Relaxed structures from a DFT study of the etch step (*O)3Si(CH3) + HF(g) + NH3(g) → (*O)3SiF + CH4(g) + NH3(g) (HF replacing CH3, with NH3 as the proton's relay) on amorphous SiO2 with 4.1 Si-CH3 per nm²

They can include metastable forms, forms that only their symmetry keeps from distorting, and reference structures, such as a clean host or a free molecule. Many lattices were held, and may come from another functional. Learned potentials proposed many of the starting structures, and made any amorphous part.

A slab (6 C, 1 F, 28 H, 1 N, 54 O and 29 Si atoms), relaxed in r2SCAN+rVV10 with the first 34 atoms held:
119
Lattice="12.0481 0 0 -0.1842 12.0409 0 0 0 27.5" pbc="T T F"
H 6.495 8.504 6
H 1.397 2.37 6.221
H 5.891 4.253 6.189
H 11.44 11.547 6.235
O 0.269 11.591 6.618
O 0.771 2.226 6.933
O 8.161 3.645 7.092
H 10.633 4.226 7.212
Si 6.606 3.958 7.436
Si 6.571 8.685 7.449
Si 0.771 0.764 7.654
O 7.192 10.182 7.743
H 2.94 4.14 7.884
Si 9.444 3.98 8.027
O 5.941 2.668 8.148
O 7.549 7.546 8.092
O 5.076 8.57 8.086
O 2.237 0.405 8.21
O 6.488 5.182 8.481
O 9.145 0.083 8.704
O 11.695 0.874 8.784
O 9.067 5.368 8.81
O 3.884 10.753 8.875
O 9.703 2.679 8.951
Si 7.654 6.183 8.968
Si 7.948 10.878 9
Si 3.326 0.06 9.347
Si 10.2 1.178 9.301
Si 4.285 9.267 9.312
O 8.806 9.659 9.647
O 2.968 8.441 9.835
O 6.863 11.426 10.101
O 5.329 9.28 10.562
O 2.308 11.819 10.685
Si 3.001 4.306 9.335
O 2.99 5.9 9.478
O 4.467 1.165 9.657
Si 5.356 2.517 9.665
O 4.371 3.748 9.988
O 1.784 3.627 10.17
O 7.332 6.452 10.53
Si 2.848 7.03 10.595
O 6.513 2.606 10.814
O 10.34 1.091 10.9
Si 9.225 9.482 11.204
O 1.419 6.815 11.337
O 10.702 10.051 11.438
O 11.711 3.284 11.577
O 4.146 7.029 11.584
Si 1.283 3.345 11.688
O 9.05 7.969 11.712
Si 7.112 11.454 11.711
O 9.013 3.152 11.794
Si 10.438 2.35 11.919
Si 4.983 8.397 11.916
Si 7.58 2.399 12.016
Si 7.709 7.086 11.967
Si 2.026 0.321 12.132
O 7.947 0.832 12.069
O 8.199 10.344 12.096
O 1.972 1.956 12.217
O 0.338 11.861 12.366
O 6.427 7.963 12.511
O 1.665 4.599 12.682
O 5.888 11.231 12.743
Si 1.174 6.16 12.81
O 3.977 9.254 12.85
Si 11.45 10.615 12.753
O 8.062 6 13.085
O 0.32 9.366 13.212
O 2.8 11.67 13.246
O 10.71 1.797 13.399
O 7.067 2.71 13.528
O 11.73 6.205 13.454
O 1.963 7.213 13.79
Si 3.388 10.312 13.932
O 10.393 11.211 13.852
H 10.39 4.325 14.188
H 8.899 3.48 14.274
Si 1.166 8.552 14.33
Si 6.004 11.191 14.402
Si 10.342 0.674 14.501
Si 8.575 5.859 14.642
H 7.151 9.078 14.66
H 8.332 10.373 14.749
C 9.466 4.253 14.765
O 6.244 0.666 14.94
O 8.791 0.989 14.929
Si 7.363 1.825 14.901
O 2.271 9.59 14.863
O 4.573 10.669 14.945
Si 11.33 6.643 15.019
O 9.741 6.978 14.997
C 7.324 10.087 15.04
H 6.262 5.581 15.435
O 0.08 8.033 15.403
H 0.455 0.82 15.58
H 6.852 7.219 15.716
H 9.712 3.949 15.782
H 0.011 4.398 15.806
C 7.13 6.162 15.752
C 11.47 0.824 15.943
H 7.257 10.052 16.134
C 11.929 5.39 16.241
H 6.18 3.437 16.262
C 7.065 2.815 16.42
H 11.306 1.745 16.508
H 0.849 5.724 16.624
H 11.189 12.012 16.62
H 7.885 3.441 16.761
H 7.358 5.912 16.792
H 11.254 5.279 17.094
H 8.846 0.437 17.243
H 6.813 2.116 17.222
F 9.955 3.103 18.003
H 9.592 2.188 18.12
N 9.056 0.726 18.196
H 9.751 0.086 18.565
H 8.212 0.61 18.746

A slab (6 C, 1 F, 28 H, 1 N, 54 O and 29 Si atoms), relaxed in r2SCAN+rVV10 with the first 34 atoms held:
119
Lattice="12.0481 0 0 -0.1842 12.0409 0 0 0 27.5" pbc="T T F"
H 6.495 8.504 6
H 1.397 2.37 6.221
H 5.891 4.253 6.189
H 11.44 11.547 6.235
O 0.269 11.591 6.618
O 0.771 2.226 6.933
O 8.161 3.645 7.092
H 10.633 4.226 7.212
Si 6.606 3.958 7.436
Si 6.571 8.685 7.449
Si 0.771 0.764 7.654
O 7.192 10.182 7.743
H 2.94 4.14 7.884
Si 9.444 3.98 8.027
O 5.941 2.668 8.148
O 7.549 7.546 8.092
O 5.076 8.57 8.086
O 2.237 0.405 8.21
O 6.488 5.182 8.481
O 9.145 0.083 8.704
O 11.695 0.874 8.784
O 9.067 5.368 8.81
O 3.884 10.753 8.875
O 9.703 2.679 8.951
Si 7.654 6.183 8.968
Si 7.948 10.878 9
Si 3.326 0.06 9.347
Si 10.2 1.178 9.301
Si 4.285 9.267 9.312
O 8.806 9.659 9.647
O 2.968 8.441 9.835
O 6.863 11.426 10.101
O 5.329 9.28 10.562
O 2.308 11.819 10.685
Si 2.998 4.304 9.334
O 2.989 5.899 9.478
O 4.469 1.165 9.659
Si 5.358 2.519 9.669
O 4.366 3.746 9.988
O 1.777 3.63 10.167
O 7.321 6.463 10.522
Si 2.852 7.03 10.592
O 6.512 2.626 10.819
O 10.33 1.08 10.901
Si 9.22 9.484 11.206
O 1.422 6.821 11.335
O 10.702 10.04 11.445
O 11.702 3.271 11.571
O 4.146 7.029 11.585
Si 1.272 3.337 11.681
O 9.041 7.972 11.72
Si 7.104 11.457 11.712
O 9.018 3.141 11.818
Si 10.438 2.33 11.931
Si 4.982 8.399 11.918
Si 7.571 2.41 12.033
Si 7.699 7.085 11.961
Si 2.026 0.319 12.131
O 7.92 0.841 12.07
O 8.202 10.356 12.095
O 1.968 1.954 12.208
O 0.34 11.852 12.356
O 6.423 7.961 12.517
O 1.64 4.596 12.677
O 5.881 11.218 12.743
Si 1.172 6.157 12.8
Si 11.455 10.61 12.753
O 3.968 9.248 12.852
O 8.051 5.966 13.047
O 0.332 9.356 13.201
O 2.794 11.665 13.25
O 10.745 1.767 13.401
O 11.707 6.22 13.417
O 7.061 2.735 13.544
O 1.95 7.197 13.799
Si 3.389 10.312 13.935
O 10.417 11.193 13.872
H 10.441 4.33 14.188
H 8.979 3.429 14.312
Si 1.175 8.551 14.324
H 3.865 3.283 14.364
Si 6.002 11.196 14.406
Si 10.328 0.658 14.508
Si 8.544 5.815 14.606
H 7.11 9.073 14.715
H 8.321 10.348 14.706
O 8.767 0.972 14.849
C 9.511 4.253 14.756
O 6.221 0.678 14.924
Si 7.359 1.82 14.904
Si 11.254 6.726 14.915
O 9.675 6.995 14.946
O 2.274 9.581 14.87
O 4.57 10.669 14.948
H 2.268 2.842 15.004
C 7.32 10.093 15.046
C 3.339 2.837 15.21
H 3.687 1.813 15.349
H 6.269 5.406 15.411
O 0.056 8.031 15.379
H 6.727 7.098 15.61
C 7.087 6.07 15.701
H 0.367 0.677 15.788
H 9.758 4.026 15.792
C 11.357 0.831 16.019
F 11.675 5.614 15.972
H 3.533 3.419 16.111
H 7.298 10.109 16.14
H 11.246 1.828 16.454
C 7.145 2.752 16.469
H 6.152 3.211 16.475
H 7.884 3.515 16.706
H 7.342 5.88 16.746
H 11.07 0.092 16.773
H 7.157 2.008 17.273
H 10.457 5.358 17.851
N 9.601 5.003 18.266
H 9.868 4.199 18.825
H 9.282 5.709 18.922

A slab (6 C, 1 F, 28 H, 1 N, 54 O and 29 Si atoms), relaxed in r2SCAN+rVV10 with the first 34 atoms held:
119
Lattice="12.0481 0 0 -0.1842 12.0409 0 0 0 27.5" pbc="T T F"
H 6.495 8.504 6
H 1.397 2.37 6.221
H 5.891 4.253 6.189
H 11.44 11.547 6.235
O 0.269 11.591 6.618
O 0.771 2.226 6.933
O 8.161 3.645 7.092
H 10.633 4.226 7.212
Si 6.606 3.958 7.436
Si 6.571 8.685 7.449
Si 0.771 0.764 7.654
O 7.192 10.182 7.743
H 2.94 4.14 7.884
Si 9.444 3.98 8.027
O 5.941 2.668 8.148
O 7.549 7.546 8.092
O 5.076 8.57 8.086
O 2.237 0.405 8.21
O 6.488 5.182 8.481
O 9.145 0.083 8.704
O 11.695 0.874 8.784
O 9.067 5.368 8.81
O 3.884 10.753 8.875
O 9.703 2.679 8.951
Si 7.654 6.183 8.968
Si 7.948 10.878 9
Si 3.326 0.06 9.347
Si 10.2 1.178 9.301
Si 4.285 9.267 9.312
O 8.806 9.659 9.647
O 2.968 8.441 9.835
O 6.863 11.426 10.101
O 5.329 9.28 10.562
O 2.308 11.819 10.685
Si 3 4.302 9.333
O 2.997 5.897 9.469
O 4.47 1.163 9.66
Si 5.358 2.517 9.668
O 4.368 3.744 9.989
O 1.781 3.626 10.169
O 7.326 6.456 10.526
Si 2.857 7.026 10.585
O 6.516 2.62 10.816
O 10.334 1.084 10.902
Si 9.216 9.483 11.206
O 1.428 6.814 11.323
O 10.693 10.051 11.445
O 11.711 3.268 11.583
O 4.151 7.024 11.578
Si 1.282 3.335 11.686
O 9.042 7.971 11.717
Si 7.103 11.457 11.711
O 9.019 3.141 11.826
Si 10.441 2.331 11.935
Si 4.984 8.394 11.914
Si 7.573 2.405 12.03
Si 7.704 7.081 11.964
Si 2.024 0.316 12.132
O 7.93 0.837 12.066
O 8.192 10.349 12.099
O 1.976 1.951 12.218
O 0.334 11.859 12.358
O 6.425 7.959 12.515
O 1.66 4.593 12.678
O 5.875 11.234 12.74
Si 1.171 6.154 12.787
O 3.97 9.242 12.85
Si 11.454 10.612 12.752
O 8.058 5.977 13.064
O 0.334 9.361 13.191
O 2.788 11.656 13.249
O 10.74 1.769 13.409
O 11.711 6.218 13.39
O 7.048 2.719 13.539
O 1.948 7.196 13.789
Si 3.38 10.299 13.932
O 10.417 11.191 13.879
H 10.384 4.316 14.159
H 8.916 3.44 14.32
Si 1.161 8.542 14.317
Si 5.986 11.2 14.401
Si 10.319 0.657 14.509
Si 8.559 5.841 14.626
H 7.113 9.079 14.679
H 8.31 10.372 14.714
C 9.475 4.248 14.76
O 6.209 0.673 14.942
O 8.756 0.964 14.85
Si 7.348 1.814 14.903
O 2.266 9.571 14.866
O 4.562 10.658 14.945
Si 11.323 6.623 14.962
O 9.735 6.966 14.952
C 7.308 10.094 15.035
O 0.048 8.03 15.375
H 6.294 5.44 15.456
H 6.722 7.143 15.585
H 0.011 4.37 15.718
C 7.103 6.126 15.718
H 0.346 0.686 15.815
H 9.75 4 15.784
C 11.33 0.822 16.034
C -0.062 5.37 16.147
H 7.255 10.096 16.129
H 0.945 5.687 16.436
H 11.199 1.805 16.493
C 7.134 2.76 16.462
H 6.122 3.172 16.49
H 9.266 8.754 16.628
H 7.836 3.567 16.654
H 11.043 0.066 16.771
H 7.365 5.99 16.77
H 11.373 5.322 17.05
H 10.784 8.725 17.203
H 7.21 2.041 17.284
N 9.815 8.56 17.461
H 9.571 7.082 17.822
F 9.411 6.113 18.001
H 9.557 9.225 18.181

A slab (6 C, 1 F, 28 H, 1 N, 54 O and 29 Si atoms), relaxed in r2SCAN+rVV10 with the first 34 atoms held:
119
Lattice="12.0481 0 0 -0.1842 12.0409 0 0 0 27.5" pbc="T T F"
H 6.495 8.504 6
H 1.397 2.37 6.221
H 5.891 4.253 6.189
H 11.44 11.547 6.235
O 0.269 11.591 6.618
O 0.771 2.226 6.933
O 8.161 3.645 7.092
H 10.633 4.226 7.212
Si 6.606 3.958 7.436
Si 6.571 8.685 7.449
Si 0.771 0.764 7.654
O 7.192 10.182 7.743
H 2.94 4.14 7.884
Si 9.444 3.98 8.027
O 5.941 2.668 8.148
O 7.549 7.546 8.092
O 5.076 8.57 8.086
O 2.237 0.405 8.21
O 6.488 5.182 8.481
O 9.145 0.083 8.704
O 11.695 0.874 8.784
O 9.067 5.368 8.81
O 3.884 10.753 8.875
O 9.703 2.679 8.951
Si 7.654 6.183 8.968
Si 7.948 10.878 9
Si 3.326 0.06 9.347
Si 10.2 1.178 9.301
Si 4.285 9.267 9.312
O 8.806 9.659 9.647
O 2.968 8.441 9.835
O 6.863 11.426 10.101
O 5.329 9.28 10.562
O 2.308 11.819 10.685
Si 2.999 4.302 9.333
O 2.996 5.898 9.471
O 4.47 1.163 9.659
Si 5.358 2.518 9.667
O 4.367 3.744 9.989
O 1.78 3.626 10.168
O 7.325 6.459 10.524
Si 2.858 7.027 10.587
O 6.516 2.621 10.814
O 10.333 1.085 10.902
Si 9.216 9.487 11.207
O 1.428 6.815 11.325
O 10.692 10.058 11.446
O 11.71 3.27 11.582
O 4.153 7.023 11.58
Si 1.282 3.336 11.686
O 9.044 7.974 11.717
Si 7.102 11.459 11.711
O 9.017 3.143 11.823
Si 10.439 2.334 11.933
Si 4.986 8.393 11.915
Si 7.572 2.408 12.028
Si 7.708 7.081 11.962
Si 2.024 0.316 12.132
O 7.928 0.84 12.066
O 8.191 10.351 12.099
O 1.976 1.952 12.217
O 0.334 11.861 12.36
O 6.428 7.956 12.515
O 1.661 4.593 12.677
O 5.874 11.235 12.741
Si 1.171 6.154 12.789
Si 11.45 10.616 12.756
O 3.973 9.241 12.851
O 8.072 5.97 13.051
O 0.326 9.364 13.198
O 2.788 11.654 13.248
O 10.735 1.773 13.408
O 11.711 6.214 13.394
O 7.045 2.725 13.535
O 1.945 7.198 13.792
Si 3.379 10.298 13.932
O 10.413 11.199 13.881
H 10.391 4.308 14.179
H 8.925 3.427 14.334
Si 1.156 8.544 14.32
Si 5.984 11.203 14.401
Si 10.311 0.664 14.511
Si 8.559 5.834 14.617
H 7.132 9.089 14.651
O 8.748 0.971 14.848
C 9.475 4.243 14.77
H 8.312 10.393 14.751
O 6.203 0.678 14.938
Si 7.34 1.821 14.9
O 2.263 9.571 14.866
O 4.561 10.659 14.946
Si 11.323 6.618 14.965
O 9.733 6.956 14.954
C 7.305 10.096 15.038
H 6.263 5.469 15.367
O 0.044 8.028 15.378
H 6.726 7.156 15.544
H 0.018 4.369 15.735
C 7.079 6.128 15.675
H 0.334 0.703 15.82
H 9.74 4.009 15.801
C 11.318 0.839 16.036
H 7.223 10.069 16.13
C -0.055 5.372 16.156
H 0.951 5.693 16.441
H 11.183 1.826 16.487
C 7.119 2.77 16.457
H 6.109 3.189 16.474
H 7.825 3.571 16.656
H 7.298 5.971 16.733
H 9.177 8.698 16.68
H 11.032 0.088 16.779
H 11.379 5.329 17.06
H 10.722 8.657 17.173
H 7.18 2.05 17.279
N 9.768 8.488 17.479
H 9.539 7.003 17.823
F 9.387 6.03 17.985
H 9.552 9.145 18.22

A slab (6 C, 1 F, 28 H, 1 N, 54 O and 29 Si atoms), relaxed in r2SCAN+rVV10 with the first 34 atoms held:
119
Lattice="12.0481 0 0 -0.1842 12.0409 0 0 0 27.5" pbc="T T F"
H 6.495 8.504 6
H 1.397 2.37 6.221
H 5.891 4.253 6.189
H 11.44 11.547 6.235
O 0.269 11.591 6.618
O 0.771 2.226 6.933
O 8.161 3.645 7.092
H 10.633 4.226 7.212
Si 6.606 3.958 7.436
Si 6.571 8.685 7.449
Si 0.771 0.764 7.654
O 7.192 10.182 7.743
H 2.94 4.14 7.884
Si 9.444 3.98 8.027
O 5.941 2.668 8.148
O 7.549 7.546 8.092
O 5.076 8.57 8.086
O 2.237 0.405 8.21
O 6.488 5.182 8.481
O 9.145 0.083 8.704
O 11.695 0.874 8.784
O 9.067 5.368 8.81
O 3.884 10.753 8.875
O 9.703 2.679 8.951
Si 7.654 6.183 8.968
Si 7.948 10.878 9
Si 3.326 0.06 9.347
Si 10.2 1.178 9.301
Si 4.285 9.267 9.312
O 8.806 9.659 9.647
O 2.968 8.441 9.835
O 6.863 11.426 10.101
O 5.329 9.28 10.562
O 2.308 11.819 10.685
Si 2.996 4.303 9.334
O 2.986 5.898 9.477
O 4.469 1.164 9.659
Si 5.356 2.519 9.666
O 4.367 3.746 9.987
O 1.777 3.622 10.165
O 7.333 6.454 10.53
Si 2.848 7.028 10.592
O 6.517 2.62 10.808
O 10.338 1.089 10.902
Si 9.221 9.487 11.206
O 1.424 6.817 11.342
O 10.697 10.056 11.445
O 11.714 3.278 11.591
O 4.149 7.026 11.58
Si 1.287 3.342 11.688
O 9.047 7.974 11.716
Si 7.103 11.456 11.711
O 9.018 3.144 11.814
Si 10.443 2.338 11.934
Si 4.986 8.394 11.911
Si 7.573 2.406 12.021
Si 7.711 7.085 11.967
Si 2.025 0.323 12.13
O 7.927 0.838 12.065
O 8.193 10.348 12.096
O 1.978 1.955 12.213
O 0.34 11.859 12.368
O 6.424 7.953 12.518
O 1.686 4.596 12.673
O 5.877 11.223 12.74
Si 1.196 6.153 12.816
Si 11.447 10.62 12.76
O 3.98 9.237 12.86
O 8.069 5.996 13.083
O 0.319 9.367 13.21
O 2.804 11.666 13.239
O 10.731 1.777 13.409
O 7.043 2.73 13.525
O 11.756 6.19 13.468
O 1.98 7.224 13.785
Si 3.389 10.315 13.923
O 10.398 11.207 13.868
H 10.412 4.295 14.176
H 8.906 3.46 14.264
Si 1.163 8.552 14.322
Si 5.997 11.2 14.402
Si 10.306 0.668 14.513
Si 8.605 5.847 14.628
C 9.482 4.233 14.745
H 7.119 9.086 14.685
H 8.322 10.363 14.714
O 6.198 0.679 14.922
O 8.744 0.987 14.853
Si 7.33 1.827 14.892
O 2.272 9.59 14.861
O 4.57 10.652 14.947
Si 11.357 6.628 15.032
O 9.766 6.961 14.991
C 7.318 10.1 15.04
H 4.329 7.497 15.194
O 0.095 8.028 15.407
H 6.306 5.557 15.515
H 6.915 7.219 15.652
H 0.343 0.713 15.791
H 9.724 3.934 15.764
C 7.181 6.164 15.761
H 11.909 4.364 15.909
C 11.329 0.825 16.028
H 7.287 10.098 16.134
N 4.136 7.504 16.192
C 11.948 5.393 16.264
C 7.078 2.783 16.437
H 6.066 3.199 16.436
H 3.553 8.317 16.362
H 11.192 1.798 16.506
H 0.946 5.607 16.506
H 3.53 6.12 16.531
H 7.782 3.586 16.631
F 3.173 5.212 16.703
H 5.017 7.653 16.669
H 11.068 0.05 16.754
H 7.441 5.994 16.809
H 11.373 5.458 17.193
H 7.132 2.072 17.268

A slab (6 C, 1 F, 28 H, 1 N, 54 O and 29 Si atoms), relaxed in r2SCAN+rVV10 with the first 34 atoms held:
119
Lattice="12.0481 0 0 -0.1842 12.0409 0 0 0 27.5" pbc="T T F"
H 6.495 8.504 6
H 1.397 2.37 6.221
H 5.891 4.253 6.189
H 11.44 11.547 6.235
O 0.269 11.591 6.618
O 0.771 2.226 6.933
O 8.161 3.645 7.092
H 10.633 4.226 7.212
Si 6.606 3.958 7.436
Si 6.571 8.685 7.449
Si 0.771 0.764 7.654
O 7.192 10.182 7.743
H 2.94 4.14 7.884
Si 9.444 3.98 8.027
O 5.941 2.668 8.148
O 7.549 7.546 8.092
O 5.076 8.57 8.086
O 2.237 0.405 8.21
O 6.488 5.182 8.481
O 9.145 0.083 8.704
O 11.695 0.874 8.784
O 9.067 5.368 8.81
O 3.884 10.753 8.875
O 9.703 2.679 8.951
Si 7.654 6.183 8.968
Si 7.948 10.878 9
Si 3.326 0.06 9.347
Si 10.2 1.178 9.301
Si 4.285 9.267 9.312
O 8.806 9.659 9.647
O 2.968 8.441 9.835
O 6.863 11.426 10.101
O 5.329 9.28 10.562
O 2.308 11.819 10.685
Si 3 4.303 9.334
O 2.998 5.898 9.471
O 4.471 1.163 9.659
Si 5.358 2.517 9.668
O 4.368 3.743 9.989
O 1.78 3.628 10.169
O 7.324 6.46 10.523
Si 2.859 7.027 10.587
O 6.515 2.621 10.816
O 10.331 1.083 10.902
Si 9.218 9.485 11.206
O 1.428 6.817 11.323
O 10.695 10.053 11.442
O 11.709 3.267 11.581
O 4.153 7.024 11.58
Si 1.281 3.337 11.686
O 9.045 7.973 11.716
Si 7.103 11.456 11.712
O 9.018 3.141 11.823
Si 10.44 2.33 11.933
Si 4.986 8.394 11.916
Si 7.572 2.406 12.03
Si 7.707 7.082 11.962
Si 2.024 0.318 12.131
O 7.926 0.838 12.068
O 8.195 10.351 12.099
O 1.977 1.953 12.217
O 0.333 11.864 12.356
O 6.428 7.958 12.517
O 1.653 4.596 12.678
Si 11.454 10.615 12.75
O 5.877 11.227 12.742
Si 1.166 6.157 12.786
O 3.971 9.241 12.852
O 8.069 5.968 13.05
O 0.337 9.367 13.188
O 2.786 11.654 13.249
O 10.737 1.768 13.407
O 11.703 6.226 13.383
O 7.051 2.723 13.539
O 1.941 7.196 13.794
Si 3.379 10.298 13.933
O 10.416 11.191 13.877
H 10.399 4.309 14.162
H 8.938 3.42 14.323
Si 1.155 8.546 14.318
Si 5.986 11.2 14.403
Si 10.319 0.656 14.509
Si 8.56 5.824 14.613
H 7.112 9.081 14.711
H 8.311 10.374 14.727
C 9.486 4.238 14.757
O 6.206 0.677 14.935
O 8.755 0.962 14.85
Si 7.349 1.816 14.902
O 2.264 9.57 14.868
O 4.561 10.659 14.946
Si 11.32 6.625 14.957
O 9.727 6.953 14.956
C 7.308 10.101 15.05
H 6.279 5.418 15.386
O 0.035 8.038 15.371
H 6.706 7.118 15.539
H 0.043 4.38 15.7
C 7.083 6.1 15.678
H 0.353 0.697 15.797
H 9.756 4.004 15.787
C 11.339 0.825 16.027
C -0.042 5.377 16.135
H 7.253 10.121 16.144
H 0.96 5.707 16.423
H 11.206 1.808 16.488
C 7.135 2.757 16.464
H 6.123 3.169 16.494
H 7.838 3.562 16.661
H 7.313 5.956 16.735
H 9.224 8.638 16.666
H 11.065 0.067 16.766
H 11.394 5.314 17.039
H 7.21 2.033 17.282
H 10.726 8.657 17.281
N 9.758 8.448 17.509
H 9.547 6.954 17.829
F 9.405 5.976 17.974
H 9.456 9.088 18.235

A slab (5 C, 1 F, 21 H, 54 O and 29 Si atoms), relaxed in r2SCAN+rVV10 with the first 34 atoms held:
110
Lattice="12.0481 0 0 -0.1842 12.0409 0 0 0 27.5" pbc="T T F"
H 6.495 8.504 6
H 1.397 2.37 6.221
H 5.891 4.253 6.189
H 11.44 11.547 6.235
O 0.269 11.591 6.618
O 0.771 2.226 6.933
O 8.161 3.645 7.092
H 10.633 4.226 7.212
Si 6.606 3.958 7.436
Si 6.571 8.685 7.449
Si 0.771 0.764 7.654
O 7.192 10.182 7.743
H 2.94 4.14 7.884
Si 9.444 3.98 8.027
O 5.941 2.668 8.148
O 7.549 7.546 8.092
O 5.076 8.57 8.086
O 2.237 0.405 8.21
O 6.488 5.182 8.481
O 9.145 0.083 8.704
O 11.695 0.874 8.784
O 9.067 5.368 8.81
O 3.884 10.753 8.875
O 9.703 2.679 8.951
Si 7.654 6.183 8.968
Si 7.948 10.878 9
Si 3.326 0.06 9.347
Si 10.2 1.178 9.301
Si 4.285 9.267 9.312
O 8.806 9.659 9.647
O 2.968 8.441 9.835
O 6.863 11.426 10.101
O 5.329 9.28 10.562
O 2.308 11.819 10.685
Si 2.998 4.304 9.335
O 2.988 5.899 9.477
O 4.469 1.165 9.659
Si 5.358 2.519 9.668
O 4.368 3.747 9.987
O 1.781 3.628 10.172
O 7.321 6.461 10.522
Si 2.851 7.03 10.593
O 6.515 2.626 10.817
O 10.33 1.082 10.902
Si 9.221 9.485 11.206
O 1.421 6.819 11.337
O 10.703 10.042 11.444
O 11.706 3.271 11.574
O 4.147 7.028 11.583
Si 1.277 3.337 11.687
O 9.04 7.972 11.72
Si 7.104 11.457 11.712
O 9.019 3.143 11.82
Si 10.44 2.331 11.933
Si 4.981 8.399 11.917
Si 7.573 2.411 12.031
Si 7.699 7.086 11.959
Si 2.028 0.319 12.133
O 7.919 0.842 12.071
O 8.203 10.357 12.095
O 1.973 1.954 12.217
O 0.342 11.852 12.358
O 6.423 7.959 12.516
O 1.645 4.596 12.683
O 5.881 11.215 12.741
Si 1.173 6.158 12.803
O 3.965 9.247 12.849
Si 11.455 10.611 12.754
O 8.052 5.965 13.047
O 0.328 9.357 13.205
O 2.798 11.665 13.249
O 10.742 1.772 13.404
O 11.71 6.221 13.424
O 7.062 2.737 13.542
O 1.953 7.202 13.796
Si 3.39 10.31 13.934
O 10.413 11.197 13.868
H 10.429 4.331 14.206
Si 1.175 8.552 14.326
H 8.965 3.438 14.352
Si 6.003 11.191 14.404
Si 10.328 0.66 14.51
Si 8.548 5.836 14.604
H 7.135 9.08 14.678
H 8.329 10.366 14.723
C 9.503 4.267 14.781
O 6.215 0.676 14.917
O 8.766 0.977 14.851
Si 7.354 1.815 14.896
Si 11.259 6.726 14.925
O 9.681 7.01 14.936
O 2.273 9.585 14.869
O 4.575 10.657 14.947
C 7.326 10.093 15.04
O 0.063 8.031 15.385
H 6.298 5.386 15.463
H 6.681 7.105 15.528
C 7.088 6.104 15.695
H 0.358 0.623 15.802
H 9.771 4.042 15.813
C 11.355 0.829 16.022
F 11.66 5.608 15.974
H 7.286 10.079 16.134
H 11.289 1.842 16.429
C 7.13 2.747 16.462
H 6.119 3.162 16.491
H 7.838 3.547 16.659
H 11.033 0.126 16.795
H 7.337 6.017 16.755
H 7.202 2.018 17.276

A slab (5 C, 1 F, 21 H, 54 O and 29 Si atoms), relaxed in r2SCAN+rVV10 with the first 34 atoms held:
110
Lattice="12.0481 0 0 -0.1842 12.0409 0 0 0 27.5" pbc="T T F"
H 6.495 8.504 6
H 1.397 2.37 6.221
H 5.891 4.253 6.189
H 11.44 11.547 6.235
O 0.269 11.591 6.618
O 0.771 2.226 6.933
O 8.161 3.645 7.092
H 10.633 4.226 7.212
Si 6.606 3.958 7.436
Si 6.571 8.685 7.449
Si 0.771 0.764 7.654
O 7.192 10.182 7.743
H 2.94 4.14 7.884
Si 9.444 3.98 8.027
O 5.941 2.668 8.148
O 7.549 7.546 8.092
O 5.076 8.57 8.086
O 2.237 0.405 8.21
O 6.488 5.182 8.481
O 9.145 0.083 8.704
O 11.695 0.874 8.784
O 9.067 5.368 8.81
O 3.884 10.753 8.875
O 9.703 2.679 8.951
Si 7.654 6.183 8.968
Si 7.948 10.878 9
Si 3.326 0.06 9.347
Si 10.2 1.178 9.301
Si 4.285 9.267 9.312
O 8.806 9.659 9.647
O 2.968 8.441 9.835
O 6.863 11.426 10.101
O 5.329 9.28 10.562
O 2.308 11.819 10.685
Si 2.998 4.304 9.335
O 2.988 5.9 9.477
O 4.47 1.165 9.659
Si 5.358 2.519 9.668
O 4.368 3.747 9.987
O 1.781 3.628 10.172
O 7.321 6.462 10.522
Si 2.851 7.03 10.593
O 6.515 2.626 10.816
O 10.331 1.082 10.902
Si 9.221 9.485 11.206
O 1.421 6.819 11.337
O 10.703 10.042 11.444
O 11.707 3.271 11.574
O 4.147 7.028 11.584
Si 1.277 3.337 11.687
O 9.041 7.972 11.719
Si 7.104 11.457 11.712
O 9.019 3.143 11.819
Si 10.44 2.331 11.933
Si 4.981 8.399 11.917
Si 7.573 2.411 12.03
Si 7.699 7.086 11.959
Si 2.028 0.319 12.133
O 7.919 0.841 12.071
O 8.203 10.357 12.095
O 1.973 1.954 12.217
O 0.342 11.852 12.359
O 6.423 7.96 12.516
O 1.645 4.596 12.683
O 5.881 11.216 12.741
Si 1.173 6.158 12.803
O 3.965 9.248 12.849
Si 11.455 10.611 12.755
O 8.052 5.966 13.047
O 0.328 9.357 13.205
O 2.798 11.665 13.249
O 10.742 1.771 13.404
O 11.71 6.221 13.423
O 7.061 2.737 13.541
O 1.953 7.202 13.796
Si 3.39 10.31 13.934
O 10.413 11.197 13.869
H 10.427 4.331 14.197
H 8.963 3.438 14.349
Si 1.175 8.552 14.326
Si 6.003 11.192 14.404
Si 10.328 0.66 14.511
Si 8.548 5.836 14.603
H 7.134 9.08 14.678
H 8.329 10.366 14.723
C 9.503 4.267 14.776
O 6.215 0.676 14.917
O 8.766 0.977 14.85
Si 7.354 1.815 14.895
Si 11.26 6.726 14.925
O 9.681 7.009 14.936
O 2.273 9.585 14.869
O 4.574 10.658 14.947
C 7.325 10.093 15.04
O 0.063 8.03 15.386
H 6.292 5.395 15.451
H 6.69 7.109 15.54
C 7.088 6.103 15.695
H 0.359 0.629 15.801
H 9.777 4.04 15.806
C 11.354 0.829 16.022
F 11.66 5.607 15.973
H 7.286 10.079 16.134
H 11.283 1.84 16.434
C 7.131 2.749 16.461
H 6.124 3.173 16.487
H 7.846 3.542 16.66
H 11.037 0.121 16.792
H 7.334 6 16.754
H 7.194 2.02 17.275
